Relaxed structures: R-3m Pt3Te4(0001) on I4/mmm Hf3Te2(001)

12 cells of Pt3Te4(0001) on 12 of Hf3Te2(001), with [2-1-10] along [3-10]; the film is strained by +2.4% and −4.4% in the plane and +2.2% along its normal. The learned potential PET-MAD placed the film on the substrate, for up to three pairs of terminations. DFT then relaxed up to 6 Å on each side of the interface, with the rest of the substrate held and the rest of the film rigid, and the same atoms of each slab alone.

The interface (72 Hf, 36 Pt and 96 Te atoms), relaxed in r2SCAN+rVV10:
204
Lattice="3.6801 11.0402 0 -14.7202 0 0 0 0 43.2" pbc="T T F"
Te -12.875 1.838 7.59
Te -9.195 1.838 7.59
Te -5.515 1.838 7.59
Te -1.835 1.838 7.59
Te -12.875 5.519 7.59
Te -9.195 5.519 7.59
Te -5.515 5.519 7.59
Te -1.835 5.519 7.59
Te -9.195 9.198 7.59
Te -5.515 9.198 7.59
Te -1.835 9.198 7.59
Te 1.845 9.198 7.59
Hf -11.038 3.678 8.912
Hf -7.358 3.678 8.912
Hf -3.678 3.678 8.912
Hf 0.002 3.678 8.912
Hf -11.038 7.358 8.912
Hf -7.358 7.358 8.912
Hf -3.678 7.358 8.912
Hf 0.002 7.358 8.912
Hf -11.038 11.038 8.912
Hf -7.358 11.038 8.912
Hf -3.678 11.038 8.912
Hf 0.002 11.038 8.912
Hf -12.878 1.838 10.596
Hf -9.198 1.838 10.596
Hf -5.518 1.838 10.596
Hf -1.838 1.838 10.596
Hf -12.878 5.518 10.596
Hf -9.198 5.518 10.596
Hf -5.518 5.518 10.596
Hf -1.838 5.518 10.596
Hf -9.198 9.198 10.596
Hf -5.518 9.198 10.596
Hf -1.838 9.198 10.596
Hf 1.842 9.198 10.596
Hf -11.04 0 12.296
Hf -7.36 0 12.296
Hf -3.68 0 12.296
Hf 0 0 12.296
Hf -11.04 3.68 12.296
Hf -7.36 3.68 12.296
Hf -3.68 3.68 12.296
Hf 0 3.68 12.296
Hf -11.04 7.36 12.296
Hf -7.36 7.36 12.296
Hf -3.68 7.36 12.296
Hf 0 7.36 12.296
Te -12.88 1.84 13.611
Te -9.2 1.84 13.611
Te -5.52 1.84 13.611
Te -1.84 1.84 13.611
Te -9.2 5.52 13.611
Te -5.52 5.52 13.611
Te -1.84 5.52 13.611
Te 1.84 5.52 13.611
Te -9.2 9.2 13.611
Te -5.52 9.2 13.611
Te -1.84 9.2 13.611
Te 1.84 9.2 13.611
Te -11.04 0 16.694
Te -7.36 0 16.694
Te -3.68 0 16.694
Te 0 0 16.694
Te -11.04 3.68 16.694
Te -7.36 3.68 16.694
Te -3.68 3.68 16.694
Te 0 3.68 16.694
Te -11.04 7.36 16.694
Te -7.36 7.36 16.694
Te -3.68 7.36 16.694
Te 0 7.36 16.694
Hf -12.88 1.84 18.009
Hf -9.2 1.84 18.009
Hf -5.52 1.84 18.009
Hf -1.84 1.84 18.009
Hf -9.2 5.52 18.009
Hf -5.52 5.52 18.009
Hf -1.84 5.52 18.009
Hf 1.84 5.52 18.009
Hf -9.2 9.2 18.009
Hf -5.52 9.2 18.009
Hf -1.84 9.2 18.009
Hf 1.84 9.2 18.009
Hf -3.677 0.008 19.716
Hf 0 0.002 19.706
Hf -11.041 3.677 19.712
Hf -7.363 3.68 19.718
Hf -3.682 3.686 19.713
Hf -0.005 3.684 19.706
Hf -11.042 7.359 19.719
Hf -7.361 7.353 19.717
Hf -3.677 7.357 19.716
Hf 0.003 7.363 19.719
Hf -7.357 11.032 19.705
Hf -3.675 11.039 19.715
Hf -12.881 1.838 21.402
Hf -9.201 1.833 21.422
Hf -5.519 1.842 21.427
Hf -1.837 1.848 21.411
Hf -9.205 5.516 21.434
Hf -5.523 5.519 21.43
Hf -1.839 5.528 21.425
Hf 1.839 5.523 21.427
Hf -9.201 9.194 21.417
Hf -5.517 9.192 21.42
Hf -1.835 9.203 21.429
Hf 1.842 9.203 21.425
Te -14.708 0.009 22.711
Te -3.663 0.019 22.744
Te -11.061 3.659 22.731
Te -7.375 3.668 22.75
Te -3.682 3.692 22.73
Te -0.008 3.684 22.713
Te -7.359 7.354 22.742
Te -3.676 7.364 22.744
Te -7.358 11.028 22.708
Te -3.675 11.036 22.742
Te -11.039 7.359 22.755
Te 0.004 7.37 22.757
Te -7.335 1.652 26.116
Te -3.336 2.51 26.141
Te -10.067 4.429 26.148
Te -6.09 5.332 26.078
Te -2.119 6.199 26.084
Te 1.848 7.132 26.126
Te -8.898 8.109 26.108
Te -4.918 9.014 26.065
Te -0.937 9.875 26.102
Te -11.339 0.75 26.169
Te 0.662 3.447 26.189
Te 3.055 10.807 26.18
Pt -9.097 0.185 27.34
Pt -5.123 1.067 27.34
Pt -3.886 4.755 27.329
Pt -6.664 7.547 27.318
Pt -2.705 8.425 27.312
Pt -1.125 2.004 27.391
Pt -11.826 2.971 27.402
Pt -7.842 3.875 27.351
Pt 0.083 5.687 27.364
Pt -10.644 6.644 27.366
Pt 1.276 9.352 27.36
Pt -9.419 10.316 27.375
Pt -2.893 0.528 28.841
Pt -9.589 2.397 28.843
Pt -5.625 3.285 28.823
Pt -1.664 4.216 28.844
Pt -8.399 6.081 28.823
Pt -4.441 6.963 28.802
Pt -0.474 7.89 28.826
Pt -11.185 8.845 28.839
Pt -7.172 9.753 28.82
Pt -3.194 10.639 28.812
Pt -13.596 1.485 28.863
Pt -12.39 5.172 28.856
Te -0.657 0.028 30.093
Te -11.363 0.935 30.084
Te -7.381 1.821 30.074
Te -3.419 2.752 30.088
Te 0.566 3.71 30.098
Te -10.158 4.619 30.079
Te -6.191 5.505 30.059
Te -2.232 6.436 30.07
Te 1.762 7.392 30.079
Te -8.948 8.3 30.062
Te -4.96 9.183 30.053
Te -0.982 10.112 30.075
Te -9.192 0.379 32.774
Te -5.205 1.299 32.774
Te -1.219 2.219 32.774
Te -11.952 3.139 32.774
Te -7.965 4.059 32.774
Te -3.979 4.979 32.774
Te 0.008 5.899 32.774
Te -10.725 6.819 32.774
Te -6.739 7.739 32.774
Te -2.752 8.659 32.774
Te 1.235 9.579 32.774
Te -9.499 10.499 32.774
Pt -2.974 0.735 34.184
Pt -13.707 1.655 34.184
Pt -9.721 2.575 34.184
Pt -5.734 3.495 34.184
Pt -1.747 4.415 34.184
Pt -12.481 5.335 34.184
Pt -8.494 6.255 34.184
Pt -4.507 7.175 34.184
Pt -0.52 8.095 34.184
Pt -11.254 9.015 34.184
Pt -7.267 9.935 34.184
Pt -3.28 10.855 34.184
Te -0.74 0.171 35.616
Te -11.473 1.091 35.616
Te -7.487 2.011 35.616
Te -3.5 2.931 35.616
Te 0.487 3.851 35.616
Te -10.246 4.771 35.616
Te -6.26 5.691 35.616
Te -2.273 6.611 35.616
Te 1.714 7.531 35.616
Te -9.02 8.451 35.616
Te -5.033 9.371 35.616
Te -1.046 10.291 35.616

The strained slab of R-3m Pt3Te4(0001) alone (36 Pt and 48 Te atoms), relaxed in r2SCAN+rVV10:
84
Lattice="3.6801 11.0402 0 -14.7202 0 0 0 0 23.04" pbc="T T F"
Te -11.324 0.715 6.759
Te -7.337 1.635 6.758
Te -3.35 2.555 6.759
Te 0.636 3.475 6.759
Te -10.097 4.395 6.759
Te -6.111 5.315 6.759
Te -2.124 6.235 6.759
Te 1.863 7.155 6.759
Te -8.87 8.075 6.759
Te -4.884 8.995 6.759
Te -0.897 9.915 6.759
Te 3.09 10.835 6.759
Pt -9.102 0.178 8.003
Pt -5.115 1.098 8.003
Pt -1.129 2.018 8.003
Pt -11.862 2.938 8.003
Pt -7.875 3.858 8.003
Pt -3.889 4.778 8.003
Pt 0.098 5.698 8.003
Pt -10.635 6.618 8.003
Pt -6.648 7.538 8.003
Pt -2.662 8.458 8.003
Pt 1.325 9.378 8.003
Pt -9.409 10.298 8.003
Pt -2.876 0.542 9.485
Pt -13.61 1.461 9.485
Pt -9.623 2.381 9.485
Pt -5.636 3.301 9.485
Pt -1.649 4.222 9.485
Pt -12.383 5.141 9.485
Pt -8.396 6.061 9.485
Pt -4.409 6.982 9.485
Pt -0.422 7.902 9.485
Pt -11.156 8.822 9.485
Pt -7.17 9.742 9.485
Pt -3.183 10.662 9.485
Te -0.655 0.003 10.73
Te -11.388 0.923 10.73
Te -7.402 1.843 10.73
Te -3.415 2.763 10.73
Te 0.572 3.683 10.73
Te -10.162 4.603 10.73
Te -6.175 5.523 10.73
Te -2.188 6.443 10.73
Te 1.799 7.363 10.73
Te -8.935 8.283 10.73
Te -4.948 9.203 10.73
Te -0.961 10.123 10.73
Te -9.177 0.375 13.457
Te -5.19 1.295 13.457
Te -1.204 2.215 13.457
Te -11.937 3.135 13.457
Te -7.95 4.055 13.457
Te -3.964 4.975 13.457
Te 0.023 5.895 13.457
Te -10.71 6.815 13.457
Te -6.724 7.735 13.457
Te -2.737 8.655 13.457
Te 1.25 9.575 13.457
Te -9.484 10.495 13.457
Pt -2.959 0.731 14.867
Pt -13.692 1.651 14.867
Pt -9.706 2.571 14.867
Pt -5.719 3.491 14.867
Pt -1.732 4.411 14.867
Pt -12.466 5.331 14.867
Pt -8.479 6.251 14.867
Pt -4.492 7.171 14.867
Pt -0.505 8.091 14.867
Pt -11.239 9.011 14.867
Pt -7.252 9.931 14.867
Pt -3.265 10.851 14.867
Te -0.725 0.167 16.299
Te -11.458 1.087 16.299
Te -7.471 2.007 16.299
Te -3.485 2.927 16.299
Te 0.502 3.847 16.299
Te -10.232 4.767 16.299
Te -6.245 5.687 16.299
Te -2.258 6.607 16.299
Te 1.729 7.527 16.299
Te -9.005 8.447 16.299
Te -5.018 9.367 16.299
Te -1.031 10.287 16.299

The interface (72 Hf, 36 Pt and 96 Te atoms), relaxed in r2SCAN+rVV10:
204
Lattice="3.6801 11.0402 0 -14.7202 0 0 0 0 43.2" pbc="T T F"
Te -12.875 1.838 7.572
Te -9.195 1.838 7.572
Te -5.515 1.838 7.572
Te -1.835 1.838 7.572
Te -12.875 5.519 7.572
Te -9.195 5.519 7.572
Te -5.515 5.519 7.572
Te -1.835 5.519 7.572
Te -9.195 9.198 7.572
Te -5.515 9.198 7.572
Te -1.835 9.198 7.572
Te 1.845 9.198 7.572
Hf -11.038 3.678 8.894
Hf -7.358 3.678 8.894
Hf -3.678 3.678 8.894
Hf 0.002 3.678 8.894
Hf -11.038 7.358 8.894
Hf -7.358 7.358 8.894
Hf -3.678 7.358 8.894
Hf 0.002 7.358 8.894
Hf -11.038 11.038 8.894
Hf -7.358 11.038 8.894
Hf -3.678 11.038 8.894
Hf 0.002 11.038 8.894
Hf -12.878 1.838 10.578
Hf -9.198 1.838 10.578
Hf -5.518 1.838 10.578
Hf -1.838 1.838 10.578
Hf -12.878 5.518 10.578
Hf -9.198 5.518 10.578
Hf -5.518 5.518 10.578
Hf -1.838 5.518 10.578
Hf -9.198 9.198 10.578
Hf -5.518 9.198 10.578
Hf -1.838 9.198 10.578
Hf 1.842 9.198 10.578
Hf -11.04 0 12.278
Hf -7.36 0 12.278
Hf -3.68 0 12.278
Hf 0 0 12.278
Hf -11.04 3.68 12.278
Hf -7.36 3.68 12.278
Hf -3.68 3.68 12.278
Hf 0 3.68 12.278
Hf -11.04 7.36 12.278
Hf -7.36 7.36 12.278
Hf -3.68 7.36 12.278
Hf 0 7.36 12.278
Te -12.88 1.84 13.592
Te -9.2 1.84 13.592
Te -5.52 1.84 13.592
Te -1.84 1.84 13.592
Te -9.2 5.52 13.592
Te -5.52 5.52 13.592
Te -1.84 5.52 13.592
Te 1.84 5.52 13.592
Te -9.2 9.2 13.592
Te -5.52 9.2 13.592
Te -1.84 9.2 13.592
Te 1.84 9.2 13.592
Te -11.04 0 16.675
Te -7.36 0 16.675
Te -3.68 0 16.675
Te 0 0 16.675
Te -11.04 3.68 16.675
Te -7.36 3.68 16.675
Te -3.68 3.68 16.675
Te 0 3.68 16.675
Te -11.04 7.36 16.675
Te -7.36 7.36 16.675
Te -3.68 7.36 16.675
Te 0 7.36 16.675
Hf -12.88 1.84 17.99
Hf -9.2 1.84 17.99
Hf -5.52 1.84 17.99
Hf -1.84 1.84 17.99
Hf -9.2 5.52 17.99
Hf -5.52 5.52 17.99
Hf -1.84 5.52 17.99
Hf 1.84 5.52 17.99
Hf -9.2 9.2 17.99
Hf -5.52 9.2 17.99
Hf -1.84 9.2 17.99
Hf 1.84 9.2 17.99
Hf -11.041 -0.001 19.7
Hf -11.045 3.687 19.694
Hf -7.361 3.687 19.69
Hf -3.679 3.682 19.7
Hf -0.003 3.683 19.704
Hf -11.039 7.363 19.702
Hf -7.36 7.364 19.706
Hf -3.681 7.357 19.706
Hf 0 7.356 19.702
Hf -11.036 11.038 19.704
Hf -3.679 11.034 19.69
Hf 0.006 11.032 19.693
Hf -12.881 1.843 21.405
Hf -9.199 1.845 21.384
Hf -5.519 1.838 21.381
Hf -1.839 1.837 21.402
Hf -9.2 5.527 21.398
Hf -5.521 5.523 21.405
Hf -1.844 5.518 21.414
Hf 1.838 5.522 21.406
Hf -9.197 9.202 21.413
Hf -5.52 9.2 21.407
Hf -1.84 9.194 21.398
Hf 1.843 9.195 21.404
Te -14.715 0 22.738
Te -11.027 0.015 22.727
Te -7.352 0.006 22.7
Te -11.039 3.688 22.712
Te -7.366 3.679 22.698
Te -3.695 3.664 22.726
Te -0.006 3.675 22.739
Te -11.039 7.363 22.734
Te -7.361 7.364 22.746
Te -3.682 7.358 22.745
Te 0 7.358 22.733
Te 0.001 11.033 22.706
Te -4.022 0.935 26.241
Te -0.019 1.83 26.205
Te -10.732 2.714 26.234
Te -2.77 4.6 26.235
Te 1.217 5.498 26.18
Te -9.51 6.395 26.194
Te -5.539 7.338 26.229
Te -1.572 8.286 26.201
Te 2.418 9.19 26.168
Te -8.307 10.083 26.209
Te -6.746 3.653 26.272
Te -4.328 11.024 26.262
Pt -1.776 0.341 27.612
Pt -12.512 1.245 27.623
Pt -0.535 4.025 27.623
Pt -11.279 4.929 27.611
Pt -7.296 5.86 27.647
Pt -3.306 6.795 27.641
Pt 0.674 7.702 27.592
Pt -10.072 8.604 27.596
Pt -6.083 9.533 27.648
Pt -2.085 10.47 27.647
Pt -8.518 2.178 27.674
Pt -4.519 3.116 27.673
Te -10.288 0.687 29.044
Te -2.273 2.534 29.036
Te -13.028 3.448 29.017
Te -9.057 4.382 29.043
Te -1.062 6.223 29.018
Te -11.823 7.125 28.995
Te -7.851 8.051 29.026
Te -3.841 8.981 29.044
Te 0.158 9.888 29.013
Te -10.592 10.795 29.003
Te -6.274 1.62 29.065
Te -5.054 5.316 29.056
Te -8.072 0.155 31.718
Te -4.085 1.075 31.718
Te -0.098 1.995 31.718
Te -10.832 2.915 31.718
Te -6.845 3.835 31.718
Te -2.858 4.755 31.718
Te 1.128 5.675 31.718
Te -9.605 6.595 31.718
Te -5.618 7.515 31.718
Te -1.632 8.435 31.718
Te 2.355 9.355 31.718
Te -8.379 10.275 31.718
Pt -1.859 0.529 32.974
Pt -12.593 1.449 32.974
Pt -8.606 2.369 32.974
Pt -4.619 3.289 32.974
Pt -0.632 4.209 32.974
Pt -11.366 5.13 32.974
Pt -7.379 6.049 32.974
Pt -3.393 6.969 32.974
Pt 0.594 7.889 32.974
Pt -10.139 8.809 32.974
Pt -6.152 9.729 32.974
Pt -2.166 10.649 32.974
Pt -10.361 0.893 34.457
Pt -6.374 1.813 34.457
Pt -2.387 2.733 34.457
Pt -13.121 3.653 34.457
Pt -9.134 4.573 34.457
Pt -5.147 5.493 34.457
Pt -1.161 6.413 34.457
Pt -11.894 7.333 34.457
Pt -7.908 8.253 34.457
Pt -3.921 9.173 34.457
Pt 0.066 10.093 34.457
Pt -10.668 11.013 34.457
Te -8.137 0.353 35.694
Te -4.15 1.273 35.694
Te -0.163 2.193 35.694
Te -10.897 3.113 35.694
Te -6.91 4.033 35.694
Te -2.923 4.953 35.694
Te 1.064 5.873 35.694
Te -9.67 6.793 35.694
Te -5.683 7.713 35.694
Te -1.696 8.633 35.694
Te 2.29 9.553 35.694
Te -8.443 10.473 35.694

The strained slab of R-3m Pt3Te4(0001) alone (36 Pt and 48 Te atoms), relaxed in r2SCAN+rVV10:
84
Lattice="3.6801 11.0402 0 -14.7202 0 0 0 0 23.04" pbc="T T F"
Te -4 0.906 6.787
Te -0.013 1.827 6.788
Te -10.747 2.747 6.788
Te -6.76 3.667 6.788
Te -2.773 4.587 6.788
Te 1.214 5.507 6.787
Te -9.52 6.427 6.787
Te -5.533 7.347 6.787
Te -1.546 8.267 6.788
Te 2.44 9.187 6.788
Te -8.293 10.107 6.788
Te -4.307 11.027 6.788
Pt -1.77 0.344 8.205
Pt -12.503 1.264 8.205
Pt -8.517 2.184 8.204
Pt -4.53 3.103 8.205
Pt -0.543 4.024 8.204
Pt -11.277 4.944 8.204
Pt -7.29 5.864 8.204
Pt -3.304 6.784 8.204
Pt 0.684 7.704 8.204
Pt -10.05 8.623 8.204
Pt -6.063 9.543 8.204
Pt -2.077 10.464 8.205
Te -10.27 0.698 9.6
Te -6.284 1.618 9.6
Te -2.297 2.538 9.6
Te -13.03 3.458 9.6
Te -9.043 4.378 9.6
Te -5.057 5.298 9.599
Te -1.07 6.218 9.6
Te -11.804 7.138 9.6
Te -7.817 8.059 9.6
Te -3.83 8.979 9.6
Te 0.157 9.898 9.6
Te -10.577 10.818 9.6
Te -8.045 0.162 12.32
Te -4.058 1.082 12.32
Te -0.071 2.002 12.32
Te -10.805 2.922 12.32
Te -6.818 3.842 12.32
Te -2.831 4.762 12.32
Te 1.155 5.682 12.32
Te -9.578 6.602 12.32
Te -5.591 7.522 12.32
Te -1.605 8.442 12.32
Te 2.382 9.362 12.32
Te -8.351 10.282 12.32
Pt -1.832 0.537 13.576
Pt -12.566 1.457 13.576
Pt -8.579 2.377 13.576
Pt -4.592 3.297 13.576
Pt -0.605 4.217 13.576
Pt -11.339 5.137 13.576
Pt -7.352 6.057 13.576
Pt -3.365 6.977 13.576
Pt 0.621 7.897 13.576
Pt -10.112 8.817 13.576
Pt -6.125 9.737 13.576
Pt -2.139 10.657 13.576
Pt -10.334 0.9 15.059
Pt -6.347 1.82 15.059
Pt -2.36 2.74 15.059
Pt -13.094 3.66 15.059
Pt -9.107 4.58 15.059
Pt -5.12 5.5 15.059
Pt -1.134 6.42 15.059
Pt -11.867 7.34 15.059
Pt -7.881 8.261 15.059
Pt -3.894 9.181 15.059
Pt 0.093 10.101 15.059
Pt -10.641 11.021 15.059
Te -8.11 0.36 16.296
Te -4.123 1.28 16.296
Te -0.136 2.2 16.296
Te -10.87 3.12 16.296
Te -6.883 4.04 16.296
Te -2.896 4.96 16.296
Te 1.091 5.88 16.296
Te -9.643 6.8 16.296
Te -5.656 7.72 16.296
Te -1.67 8.64 16.296
Te 2.317 9.56 16.296
Te -8.416 10.48 16.296
